Relaxed structures: Pt3AuAs8

One point defect at a time was put into Pt3AuAs8: As vacancy (next to 1 As and 3 Pt); As vacancy (next to 1 As, 1 Au and 2 Pt). The perfect cell has 24 atoms. Its lattice was held, and the atoms relaxed.

A neutral As vacancy (next to 1 As and 3 Pt) in Pt3AuAs8 (R-3), 24-atom cell, relaxed in r2SCAN (VASP):
{"group": "R3", "cell": {"a": 8.566, "c": 21.121}, "sites": [["As", "3a", 0, 0, 0.0434], ["As", "3a", 0, 0, 0.4434], ["As", "3a", 0, 0, 0.5596], ["As", "9b", 0.007, 0.7449, 0.3159], ["As", "9b", 0.0116, 0.7521, 0.8173], ["As", "9b", 0.0833, 0.4038, 0.3514], ["As", "9b", 0.0843, 0.4073, 0.8517], ["Au", "3a", 0, 0, 0.2512], ["Au", "3a", 0, 0, 0.7503], ["Pt", "9b", 0.0023, 0.5022, 0.7506], ["Pt", "9b", 0.0058, 0.5013, 0.2499]]}

A neutral As vacancy (next to 1 As and 3 Pt) in Pt3AuAs8 (R-3), 24-atom cell, relaxed in PBEsol (VASP):
{"group": "R3", "cell": {"a": 8.521, "c": 21.033}, "sites": [["As", "3a", 0, 0, 0.4395], ["As", "3a", 0, 0, 0.5568], ["As", "3a", 0, 0, 0.9577], ["As", "9b", 0.0088, 0.2584, 0.8148], ["As", "9b", 0.011, 0.2621, 0.315], ["As", "9b", 0.0775, 0.6719, 0.3511], ["As", "9b", 0.0846, 0.6763, 0.8496], ["Au", "3a", 0, 0, 0.2497], ["Au", "3a", 0, 0, 0.7488], ["Pt", "9b", 0.1664, 0.831, 0.5827], ["Pt", "9b", 0.1673, 0.3378, 0.0832]]}

A neutral As vacancy (next to 1 As, 1 Au and 2 Pt) in Pt3AuAs8 (R-3), 24-atom cell, relaxed in r2SCAN (VASP):
23
Lattice="-4.2831 7.4185 0 4.2831 7.4185 0 0 -4.9457 -7.0404" pbc="T T T"
As -1.179 -1.862 -6.67
As -0.996 1.944 -6.659
As 2.2 -0.082 -6.644
As 0.011 9.916 -5.802
Au 0.022 -0.015 -5.252
Pt -2.138 3.738 -5.282
Pt 2.123 3.697 -5.331
Pt 0.023 7.429 -5.288
As 0.002 4.958 -4.753
As 1.218 1.896 -3.888
As 2.123 7.475 -3.891
As -3.532 5.307 -3.774
As -1.158 8.037 -3.154
As -2.102 2.394 -3.149
As 0.048 4.951 -2.32
Pt 0.004 2.484 -1.765
Pt -2.126 6.183 -1.783
Au -0.005 9.925 -1.796
Pt 2.143 6.207 -1.719
As 0.009 0.007 -1.215
As 1.062 7.937 -0.382
As -2.165 10.006 -0.412
As 1.164 11.762 -0.419

A neutral As vacancy (next to 1 As, 1 Au and 2 Pt) in Pt3AuAs8 (R-3), 24-atom cell, relaxed in PBEsol (VASP):
23
Lattice="-4.2606 7.3795 0 4.2606 7.3795 0 0 -4.9197 -7.0109" pbc="T T T"
As -1.158 -1.854 -6.632
As 2.187 -0.069 -6.614
As -0.994 1.934 -6.633
As 0.01 9.863 -5.766
Pt -2.129 3.717 -5.263
Pt 2.118 3.684 -5.297
Pt 0.023 7.39 -5.265
Au 0.022 -0.011 -5.232
As 0.001 4.931 -4.742
As 1.197 1.89 -3.878
As 2.114 7.421 -3.88
As -3.538 5.265 -3.746
As -2.092 2.393 -3.134
As -1.142 7.988 -3.136
As 0.048 4.924 -2.298
Pt 0.001 2.469 -1.757
Pt -2.114 6.149 -1.774
Au -0.008 9.878 -1.793
Pt 2.14 6.165 -1.723
As 0.011 0.004 -1.222
As 1.077 7.917 -0.395
As -2.154 9.939 -0.412
As 1.147 11.706 -0.419
